Relaxed structures from a DFT study of interstitial C next to interstitial H in C (Fd-3m)

They can include metastable forms and reference structures, such as a clean host or a free molecule. Learned potentials proposed many of the starting structures, and made any amorphous part.

A periodic cell (C257H, charge +1), relaxed in r2SCAN:
258
Lattice="-7.1195 7.1195 7.1195 7.1195 -7.1195 7.1195 7.1195 7.1195 -7.1195" pbc="T T T"
C 6.236 6.233 -6.231
C 7.128 5.348 -5.338
C 5.345 7.119 -5.339
C 6.244 4.467 -4.448
C 4.455 6.236 -4.446
C 4.459 9.766 -4.448
C 7.123 3.563 -3.559
C 5.347 5.35 -3.554
C 8.899 5.337 -3.559
C 3.563 7.119 -3.555
C 5.344 8.891 -3.558
C 3.569 3.596 -3.544
C 3.569 10.641 -3.547
C 6.234 2.672 -2.666
C 8.012 4.445 -2.67
C 4.455 4.468 -2.659
C 2.671 6.236 -2.662
C 6.235 6.234 -2.663
C 4.453 8.007 -2.664
C 2.671 9.767 -2.658
C 2.67 2.724 -2.63
C 3.557 1.793 -1.772
C 8.899 3.528 -1.801
C 1.781 3.589 -1.757
C 5.34 3.563 -1.777
C 7.12 5.337 -1.774
C 3.563 5.35 -1.769
C 1.779 7.119 -1.772
C 5.344 7.122 -1.773
C 3.56 8.891 -1.772
C 1.779 10.654 -1.763
C 2.668 0.893 -0.89
C 8.007 2.647 -0.899
C 0.893 2.674 -0.887
C 4.449 2.673 -0.885
C 11.576 2.651 -0.897
C 6.23 4.443 -0.887
C 9.793 4.392 -0.926
C 2.67 4.465 -0.875
C 0.888 6.232 -0.883
C 4.453 6.234 -0.882
C 2.67 8.006 -0.882
C 0.888 9.777 -0.879
C 4.444 9.792 -0.89
C 2.665 11.565 -0.888
C 0.89 13.347 -0.891
C 8.889 5.223 -0.053
C 3.553 0.001 -0.001
C 1.78 1.78 0
C 5.332 1.771 0
C 8.899 1.764 -0.005
C 12.466 1.769 -0.004
C 7.106 3.522 -0.009
C 10.689 3.524 -0.01
C 0.003 3.555 0.002
C 3.558 3.563 0.005
C 1.78 5.346 0.009
C 5.341 5.337 0.003
C -0.003 7.119 0.005
C 3.561 7.12 0.006
C 1.778 8.894 0.007
C 0.001 10.678 0.002
C 3.555 10.682 0.001
C 1.778 12.458 0
C 2.664 -0.888 0.89
C 6.221 -0.884 0.888
C 9.791 -0.884 0.888
C 0.894 0.888 0.89
C 4.442 0.886 0.89
C 8.006 0.882 0.888
C 11.575 0.882 0.888
C 6.218 2.648 0.889
C 9.793 2.643 0.886
C -0.877 2.653 0.889
C 2.668 2.67 0.892
C 0.89 4.449 0.892
C 4.447 4.446 0.894
C 7.99 4.378 0.873
C -0.89 6.224 0.891
C 2.67 6.232 0.895
C 6.232 6.223 0.902
C 0.888 8.008 0.894
C 4.449 8.012 0.891
C -0.888 9.796 0.895
C 2.668 9.789 0.891
C 0.891 11.57 0.891
C 3.55 -1.773 1.78
C 7.112 -1.766 1.78
C 10.684 -1.766 1.781
C 1.78 0.001 1.78
C 5.332 0 1.781
C 8.899 -0.001 1.78
C 0.007 1.772 1.78
C 3.552 1.775 1.781
C 7.113 1.764 1.781
C 10.684 1.764 1.78
C -1.759 3.528 1.78
C 5.322 3.535 1.78
C 8.897 3.515 1.781
C 1.779 3.559 1.781
C 7.073 5.247 1.769
C -0.001 5.337 1.78
C 3.56 5.339 1.781
C -1.78 7.116 1.783
C 1.779 7.12 1.78
C 5.341 7.119 1.781
C -0.001 8.901 1.781
C 3.559 8.9 1.78
C -1.756 10.713 1.784
C 1.779 10.679 1.78
C 6.218 -2.651 2.672
C 9.792 -2.645 2.677
C 0.894 -0.887 2.671
C 4.442 -0.887 2.671
C 8.006 -0.884 2.673
C -0.885 0.886 2.671
C 2.665 0.889 2.671
C 6.222 0.883 2.673
C 9.79 0.882 2.673
C 8.004 2.644 2.675
C 0.89 2.669 2.669
C 4.438 2.658 2.672
C -0.89 4.445 2.666
C 6.202 4.405 2.673
C 9.806 4.378 2.689
C 2.669 4.451 2.669
C 7.97 6.052 2.709
C 0.889 6.232 2.665
C 4.451 6.227 2.67
C -0.89 8.012 2.673
C 2.67 8.007 2.666
C 0.89 9.789 2.669
C -2.625 9.853 2.684
C 2.667 11.568 2.669
C 7.11 -3.53 3.569
C 5.333 -1.774 3.561
C 8.899 -1.766 3.567
C 0.003 0 3.562
C 3.554 -0.001 3.562
C 7.115 -0.001 3.564
C 1.778 1.781 3.56
C 5.332 1.771 3.564
C 8.898 1.764 3.566
C 7.111 3.531 3.568
C -0.001 3.563 3.556
C 3.557 3.558 3.559
C 8.91 5.248 3.606
C -1.786 5.337 3.558
C 1.778 5.348 3.551
C 5.338 5.331 3.557
C -0.003 7.12 3.556
C 3.562 7.119 3.555
C -1.772 8.913 3.563
C 1.78 8.892 3.552
C 3.558 10.674 3.556
C 6.23 -4.446 4.448
C 4.449 -2.676 4.445
C 2.668 -0.895 4.45
C 0.887 0.892 4.45
C -0.894 2.672 4.445
C 2.665 2.676 4.447
C -2.673 4.443 4.449
C 0.888 4.467 4.435
C -0.897 6.234 4.444
C 2.671 6.233 4.443
C 6.239 6.224 4.44
C 0.888 8.005 4.444
C 4.454 8.006 4.443
C 2.67 9.773 4.437
C 8.007 -2.651 4.46
C 6.225 -0.889 4.454
C 4.443 0.886 4.455
C 8.006 0.883 4.457
C 6.222 2.656 4.457
C 4.448 4.448 4.45
C 8.006 4.405 4.477
C -2.673 8.019 4.45
C 5.34 -3.565 5.338
C 3.558 -1.797 5.332
C 7.118 -1.774 5.346
C 1.776 -0.004 5.339
C 5.336 -0.004 5.343
C -0.003 1.793 5.331
C 3.554 1.781 5.343
C 7.115 1.771 5.347
C -1.783 3.563 5.339
C 1.776 3.593 5.315
C 5.337 3.557 5.342
C -3.563 5.337 5.337
C -0.006 5.35 5.332
C 3.562 5.348 5.333
C 7.122 5.331 5.341
C -1.787 7.122 5.335
C 1.779 7.119 5.334
C 5.348 7.118 5.331
C -0.002 8.891 5.335
C 3.563 8.888 5.332
C 6.234 -2.676 6.23
C 0.902 -0.897 6.239
C 4.454 -0.91 6.225
C -0.891 0.9 6.232
C 2.646 0.894 6.219
C 6.224 0.886 6.236
C 0.875 2.734 6.185
C 4.444 2.673 6.235
C 6.229 4.448 6.231
C -0.901 4.468 6.224
C 2.67 4.471 6.219
C -2.678 6.234 6.226
C 0.886 6.236 6.224
C 4.456 6.232 6.223
C -0.896 8.007 6.226
C 2.672 8.002 6.224
C 5.347 -1.797 7.121
C 0.006 0.017 7.138
C 3.558 -0.049 7.121
C -1.788 1.793 7.122
C 5.336 1.781 7.125
C 1.74 1.891 7.052
C -0.016 3.596 7.11
C 3.566 3.592 7.113
C 5.346 5.348 7.117
C -1.791 5.35 7.116
C 1.778 5.353 7.115
C -7.116 7.119 7.117
C -0.006 7.119 7.116
C 3.564 7.118 7.115
C 4.485 -2.727 8.006
C 2.717 -1.15 7.962
C 4.46 0.894 8.033
C 0.789 1.106 7.961
C -0.93 2.724 8.008
C 2.678 2.743 8.001
C -2.685 4.465 8.009
C 0.882 4.475 8.006
C 4.46 4.471 8.009
H 2.621 0.74 8.058
C 1.909 0.665 8.77
C 3.612 -1.897 8.909
C 1.786 -0.624 8.892
C -0.063 1.87 8.901
C 3.627 1.891 8.939
C -1.803 3.589 8.898
C 1.776 3.6 8.903
C 4.44 -0.897 9.777
C -0.887 0.898 9.777
C -2.673 2.673 9.786
C 0.873 2.726 9.806
C 2.718 1.106 9.89
C 0.025 -0.006 10.654
C 3.541 0.017 10.673
C -1.777 1.781 10.678
C 1.778 1.87 10.742
C 2.657 -0.896 11.567
C 0.902 0.898 11.566
C 1.778 0 12.457
C 0.001 1.781 12.456
C -0.884 0.886 13.344

A periodic cell (C257H, net moment 1 μB), relaxed in r2SCAN:
258
Lattice="-7.1195 7.1195 7.1195 7.1195 -7.1195 7.1195 7.1195 7.1195 -7.1195" pbc="T T T"
C 6.262 6.254 -6.252
C 5.348 7.13 -5.346
C 4.459 6.234 -4.458
C 3.571 3.58 -3.567
C 10.679 3.557 -3.557
C 5.349 5.345 -3.567
C 8.898 5.337 -3.563
C 3.567 7.117 -3.565
C 3.556 10.674 -3.554
C 2.685 2.709 -2.68
C 6.234 2.674 -2.669
C 9.788 2.667 -2.666
C 8.01 4.449 -2.671
C 4.461 4.462 -2.675
C 2.676 6.23 -2.674
C 6.236 6.231 -2.673
C 4.457 8.001 -2.671
C 2.679 9.753 -2.676
C 3.6 1.838 -1.779
C 7.12 1.78 -1.778
C 10.677 1.787 -1.774
C 1.787 3.587 -1.783
C 5.355 3.577 -1.78
C 8.897 3.561 -1.779
C 3.568 5.347 -1.783
C 7.124 5.342 -1.781
C 1.783 7.112 -1.782
C 5.348 7.116 -1.781
C 3.571 8.877 -1.781
C 1.796 10.609 -1.793
C 6.228 0.891 -0.891
C 9.79 0.891 -0.888
C 2.729 0.99 -0.891
C 0.893 2.714 -0.886
C 4.473 2.702 -0.893
C 8.009 2.67 -0.89
C 2.677 4.465 -0.89
C 6.239 4.457 -0.891
C 9.779 4.458 -0.888
C 0.89 6.229 -0.889
C 4.458 6.23 -0.889
C 2.676 7.994 -0.888
C 0.891 9.745 -0.888
C 4.47 9.759 -0.886
C 2.719 11.474 -0.88
C 10.681 0.003 0.002
C 1.797 1.843 0.018
C 5.34 1.784 -0.004
C 8.898 1.779 0
C -0.004 3.587 0.008
C 3.571 3.581 0.002
C 7.121 3.559 -0.001
C 1.782 5.347 0.003
C 5.347 5.343 0.002
C 8.894 5.342 0.002
C -0.003 7.112 0.004
C 3.567 7.112 0.004
C 1.785 8.872 0.006
C 5.353 8.884 0.001
C -0.014 10.609 0.017
C 3.593 10.625 0.002
C 1.823 12.255 0.044
C -0.041 0.236 0.085
C 4.443 0.89 0.887
C 8.008 0.881 0.881
C 11.563 0.905 0.891
C -0.901 2.709 0.906
C 2.678 2.703 0.899
C 6.23 2.664 0.885
C 9.785 2.674 0.891
C 8.008 4.447 0.892
C 0.889 4.465 0.898
C 4.456 4.456 0.891
C -0.895 6.23 0.897
C 2.674 6.228 0.895
C 6.235 6.228 0.894
C 0.891 7.994 0.897
C 4.459 7.999 0.896
C -0.897 9.753 0.9
C 2.68 9.756 0.901
C 0.899 11.474 0.939
C 0.888 0.99 0.95
C 1.765 0.008 1.77
C 5.332 -0.005 1.772
C 8.901 -0.004 1.773
C 0 1.838 1.821
C 3.557 1.784 1.778
C 7.118 1.76 1.764
C 10.675 1.783 1.783
C -1.788 3.58 1.792
C 1.781 3.581 1.792
C 5.339 3.553 1.775
C 8.894 3.555 1.781
C -0.003 5.347 1.789
C 3.564 5.341 1.785
C 7.12 5.334 1.782
C -1.786 7.117 1.788
C 1.783 7.112 1.788
C 5.347 7.115 1.787
C -0.002 8.877 1.792
C 3.567 8.883 1.788
C 1.781 10.625 1.814
C -1.774 10.674 1.777
C 0.02 12.453 1.768
C 8.006 2.634 2.646
C 6.227 -2.662 2.663
C 9.796 -2.658 2.66
C 0.891 -0.89 2.664
C 4.439 -0.894 2.66
C 8.009 -0.89 2.663
C -0.887 0.904 2.675
C 2.666 0.89 2.664
C 6.224 0.877 2.66
C 9.791 0.882 2.665
C -2.673 2.674 2.674
C 0.887 2.702 2.694
C 4.447 2.664 2.668
C 6.231 4.43 2.662
C 9.783 4.45 2.682
C -0.896 4.462 2.682
C 2.67 4.456 2.677
C -2.679 6.234 2.68
C 0.89 6.23 2.679
C 4.454 6.223 2.675
C -0.892 8.001 2.678
C 2.675 7.999 2.68
C -2.666 9.794 2.668
C 0.893 9.759 2.691
C 4.452 9.785 2.673
C -0.883 11.569 2.661
C 2.666 11.556 2.672
C 7.118 -3.537 3.549
C 8.901 1.757 3.55
C 7.116 3.494 3.518
C 5.332 -1.777 3.553
C 8.903 -1.773 3.553
C 0.001 0.003 3.557
C 3.551 -0.005 3.553
C 7.116 -0.008 3.553
C -1.78 1.783 3.564
C 1.775 1.784 3.561
C 5.331 1.759 3.552
C -0.001 3.577 3.576
C 3.554 3.553 3.56
C -1.788 5.345 3.57
C 1.781 5.343 3.568
C 5.336 5.318 3.557
C 8.879 5.333 3.578
C -3.567 7.13 3.569
C -0.002 7.116 3.569
C 3.566 7.115 3.568
C -1.776 8.903 3.56
C 1.781 8.884 3.574
C 0.005 10.675 3.56
C 6.223 -4.414 4.444
C 4.442 -2.662 4.448
C 8.011 -2.654 4.444
C 2.664 -0.891 4.446
C 6.224 -0.891 4.445
C 0.889 0.891 4.449
C 4.439 0.877 4.445
C 8.008 0.874 4.444
C 6.217 2.63 4.438
C 8 4.331 4.395
C -0.89 2.674 4.455
C 2.664 2.664 4.451
C -2.679 4.45 4.457
C 4.441 4.43 4.452
C 0.888 4.457 4.46
C -0.894 6.231 4.457
C 2.673 6.228 4.456
C 6.236 6.175 4.457
C -4.473 6.254 4.483
C -2.665 8.024 4.454
C 0.891 8.002 4.459
C 4.455 8.01 4.457
C 7.109 -5.262 5.33
C 5.328 -3.537 5.339
C 3.551 -1.776 5.339
C 7.116 -1.773 5.337
C 1.774 -0.003 5.339
C 5.332 -0.008 5.337
C 0.001 1.78 5.341
C 3.543 1.76 5.339
C 7.115 1.752 5.336
C 5.297 3.494 5.337
C -1.78 3.555 5.345
C 1.778 3.559 5.342
C 7.069 5.065 5.29
C -0.002 5.342 5.345
C 3.561 5.334 5.341
C -1.783 7.122 5.342
C 1.781 7.117 5.345
C -5.255 7.356 5.3
C -3.573 5.334 5.36
H 7.18 6.954 5.401
C 5.334 7.124 5.363
C 4.423 -4.413 6.235
C 6.223 -2.654 6.232
C 0.889 -0.89 6.23
C 4.442 -0.89 6.23
C -0.882 0.883 6.231
C 2.66 0.881 6.229
C 6.223 0.874 6.229
C 4.425 2.634 6.227
C 0.889 2.67 6.23
C 6.174 4.331 6.221
C -0.892 4.449 6.231
C 2.671 4.447 6.229
C 8.003 5.582 6.224
C -2.677 6.23 6.232
C 0.89 6.23 6.23
C 4.453 6.227 6.232
C 6.165 -6.11 6.27
C 5.293 -5.271 7.131
C 3.542 -3.54 7.122
C 5.332 -1.773 7.124
C 0.004 -0.002 7.121
C 3.552 -0.004 7.122
C 1.779 1.779 7.119
C 5.329 1.757 7.122
C 0 3.561 7.118
C 3.56 3.555 7.115
C -1.784 5.337 7.119
C 1.781 5.342 7.114
C 5.358 5.333 7.099
C -3.57 7.127 7.105
C -0.001 7.116 7.115
C 4.439 -2.658 8.017
C 2.664 -0.889 8.014
C 0.891 0.891 8.011
C 4.444 0.882 8.011
C -0.887 2.667 8.009
C 2.67 2.674 8.006
C -2.668 4.437 8.007
C 4.461 4.45 8.004
C 0.891 4.458 8
C -4.48 6.213 7.98
C -0.894 6.228 8.004
C 2.673 6.23 8.005
C 3.55 -1.775 8.909
C 1.781 0.003 8.902
C 0.005 1.787 8.898
C 3.562 1.783 8.896
C -1.778 3.557 8.9
C 1.782 3.579 8.883
C -3.571 5.332 8.889
C -0.002 5.344 8.892
C 3.569 5.344 8.891
C 0.891 -0.893 9.793
C -0.883 0.891 9.796
C 2.67 0.905 9.784
C 0.894 2.706 9.764
C 1.79 1.848 10.634
C 0.023 0.005 10.674
C -1.774 1.784 10.685
C 0.929 1.01 11.506
C 0.774 -0.232 13.234

A periodic cell (C257H, charge -1), relaxed in r2SCAN:
258
Lattice="-7.1195 7.1195 7.1195 7.1195 -7.1195 7.1195 7.1195 7.1195 -7.1195" pbc="T T T"
C 5.351 7.132 -5.349
C 4.463 6.237 -4.461
C 3.572 3.582 -3.568
C 10.679 3.556 -3.557
C 5.353 5.346 -3.57
C 8.898 5.336 -3.566
C 3.568 7.117 -3.567
C 3.553 10.676 -3.551
C 2.687 2.713 -2.682
C 6.235 2.675 -2.67
C 9.789 2.666 -2.665
C 8.011 4.449 -2.673
C 4.464 4.464 -2.677
C 2.677 6.231 -2.675
C 6.237 6.231 -2.675
C 4.457 8.002 -2.671
C 2.676 9.754 -2.673
C 3.601 1.843 -1.778
C 7.12 1.779 -1.778
C 10.678 1.787 -1.774
C 1.788 3.59 -1.784
C 5.357 3.579 -1.781
C 8.897 3.561 -1.779
C 3.57 5.348 -1.783
C 7.125 5.342 -1.782
C 1.783 7.112 -1.782
C 5.349 7.116 -1.782
C 3.571 8.876 -1.78
C 1.793 10.609 -1.791
C 6.227 0.891 -0.891
C 9.792 0.891 -0.887
C 2.728 0.999 -0.893
C 0.893 2.718 -0.886
C 4.475 2.705 -0.894
C 8.009 2.67 -0.89
C 2.678 4.467 -0.891
C 6.24 4.458 -0.891
C 9.778 4.459 -0.887
C 0.89 6.23 -0.889
C 4.459 6.23 -0.89
C 2.677 7.993 -0.888
C 0.891 9.743 -0.888
C 4.472 9.755 -0.884
C 2.717 11.475 -0.87
C 10.684 0.004 0.001
C 1.797 1.85 0.018
C 5.34 1.784 -0.005
C 8.898 1.779 -0.001
C -0.005 3.59 0.009
C 3.572 3.583 0.002
C 7.121 3.559 0
C 1.783 5.348 0.004
C 5.349 5.343 0.002
C 8.893 5.342 0.003
C -0.003 7.112 0.004
C 3.568 7.112 0.004
C 1.785 8.871 0.006
C 5.356 8.881 0.001
C -0.012 10.609 0.014
C 3.596 10.617 0.002
C 1.814 12.252 0.035
C -0.037 0.257 0.079
C 4.44 0.889 0.885
C 8.008 0.879 0.879
C 11.564 0.907 0.891
C 0.886 0.999 0.949
C -0.903 2.713 0.908
C 2.678 2.706 0.899
C 6.229 2.662 0.884
C 9.784 2.675 0.892
C 8.008 4.447 0.893
C 0.888 4.467 0.899
C 4.457 4.457 0.892
C -0.896 6.231 0.898
C 2.675 6.228 0.896
C 6.236 6.227 0.896
C 0.891 7.993 0.898
C 4.461 7.997 0.897
C -0.894 9.754 0.897
C 2.681 9.752 0.902
C 0.909 11.474 0.938
C -0.842 13.377 0.852
C 1.764 0.007 1.766
C 5.33 -0.006 1.771
C 8.902 -0.005 1.772
C 0.001 1.843 1.822
C 3.556 1.784 1.777
C 7.119 1.757 1.762
C 10.675 1.784 1.783
C -1.789 3.582 1.793
C 1.781 3.583 1.793
C 5.339 3.552 1.775
C 8.893 3.554 1.783
C -0.004 5.348 1.791
C 3.565 5.341 1.786
C 7.121 5.333 1.785
C -1.788 7.117 1.789
C 1.783 7.112 1.789
C 5.349 7.113 1.789
C -0.001 8.876 1.792
C 3.568 8.88 1.789
C 1.781 10.617 1.817
C -1.772 10.676 1.774
C 0.026 12.455 1.758
C 8.003 2.63 2.644
C 6.227 -2.662 2.662
C 9.799 -2.656 2.658
C 0.892 -0.889 2.659
C 4.437 -0.896 2.658
C 8.01 -0.89 2.662
C -0.887 0.907 2.674
C 2.664 0.889 2.661
C 6.222 0.875 2.659
C 9.791 0.882 2.664
C -2.674 2.677 2.676
C 0.885 2.705 2.696
C 4.447 2.663 2.668
C 6.232 4.426 2.663
C -0.898 4.464 2.685
C 2.671 4.457 2.678
C 9.778 4.453 2.687
C -2.682 6.237 2.684
C 0.89 6.23 2.68
C 4.457 6.221 2.678
C 8.01 6.227 2.678
C -0.892 8.002 2.678
C 2.676 7.997 2.682
C -2.664 9.796 2.666
C 0.895 9.755 2.693
C 4.453 9.784 2.674
C -0.879 11.572 2.656
C 2.665 11.552 2.671
C 7.118 -3.535 3.548
C 8.901 1.756 3.55
C 7.117 3.487 3.516
C 5.331 -1.778 3.552
C 8.904 -1.772 3.551
C 0.002 0.004 3.555
C 3.55 -0.006 3.551
C 7.116 -0.009 3.552
C -1.78 1.784 3.564
C 1.774 1.784 3.561
C 5.331 1.757 3.552
C -0.002 3.579 3.578
C 3.554 3.552 3.56
C -1.791 5.346 3.574
C 1.781 5.343 3.57
C 5.34 5.315 3.561
C 8.872 5.334 3.588
C -3.57 7.132 3.572
C -0.003 7.116 3.57
C 3.568 7.113 3.57
C -1.776 8.904 3.56
C 1.78 8.881 3.577
C 0.006 10.675 3.558
C 6.224 -4.412 4.445
C 4.441 -2.662 4.448
C 8.012 -2.653 4.443
C 2.662 -0.892 4.445
C 6.223 -0.892 4.444
C 0.888 0.891 4.448
C 4.438 0.875 4.443
C 8.008 0.873 4.444
C 6.216 2.626 4.437
C 7.991 4.333 4.397
C -0.891 2.675 4.456
C 2.663 2.662 4.45
C 4.442 4.426 4.453
C -2.685 4.453 4.462
C 0.888 4.458 4.461
C -0.896 6.231 4.458
C 2.675 6.227 4.457
C 6.241 6.168 4.462
C -4.489 6.257 4.499
C -2.666 8.026 4.454
C 0.892 8.001 4.461
C 4.458 8.009 4.459
C 7.11 -5.257 5.331
C 5.327 -3.535 5.339
C 3.55 -1.776 5.338
C 7.116 -1.772 5.337
C 1.773 -0.004 5.339
C 5.331 -0.009 5.337
C 0.001 1.779 5.341
C 3.541 1.758 5.34
C 7.115 1.751 5.336
C 5.295 3.487 5.338
C -1.782 3.555 5.347
C 1.779 3.559 5.342
C 7.078 5.066 5.299
C -0.003 5.342 5.346
C 3.564 5.333 5.342
C -1.786 7.123 5.343
C 1.782 7.116 5.346
C -5.261 7.376 5.303
C -3.583 5.335 5.367
H 7.187 6.951 5.408
C 5.339 7.124 5.364
C 4.422 -4.411 6.236
C 6.222 -2.653 6.233
C 0.889 -0.891 6.23
C 4.441 -0.89 6.231
C -0.88 0.881 6.232
C 2.658 0.879 6.229
C 6.223 0.873 6.229
C 4.423 2.63 6.224
C 0.889 2.67 6.23
C 6.176 4.333 6.212
C -0.894 4.449 6.232
C 2.672 4.447 6.229
C 8.003 5.581 6.224
C -2.681 6.23 6.232
C 0.89 6.229 6.23
C 4.457 6.227 6.231
C 6.169 -6.101 6.271
C 5.293 -5.267 7.13
C 3.541 -3.539 7.123
C 5.33 -1.772 7.125
C 0.006 -0.003 7.122
C 3.551 -0.005 7.123
C 1.778 1.779 7.119
C 5.329 1.756 7.122
C 0 3.561 7.118
C 3.562 3.554 7.114
C -1.787 5.336 7.119
C 1.782 5.342 7.114
C 5.367 5.334 7.093
C -3.575 7.127 7.104
C -0.002 7.115 7.114
C 4.437 -2.656 8.02
C 2.663 -0.888 8.016
C 0.892 0.891 8.013
C 4.443 0.882 8.012
C -0.886 2.666 8.01
C 2.672 2.675 8.004
C -2.669 4.433 8.006
C 0.892 4.459 7.999
C 4.466 4.453 7.999
C -4.486 6.205 7.974
C -0.896 6.227 8.003
C 2.676 6.231 8.004
C 3.547 -1.774 8.913
C 1.78 0.004 8.905
C 0.006 1.787 8.899
C 3.562 1.784 8.896
C -1.778 3.556 8.9
C 1.782 3.581 8.881
C -3.575 5.329 8.885
C -0.002 5.344 8.891
C 3.572 5.346 8.888
C -0.881 0.89 9.799
C 2.67 0.907 9.785
C 0.896 2.709 9.762
C 1.789 1.852 10.633
C 0.023 0.004 10.679
C -1.773 1.784 10.687
C 0.931 1.018 11.51
C 0.781 -0.234 13.241
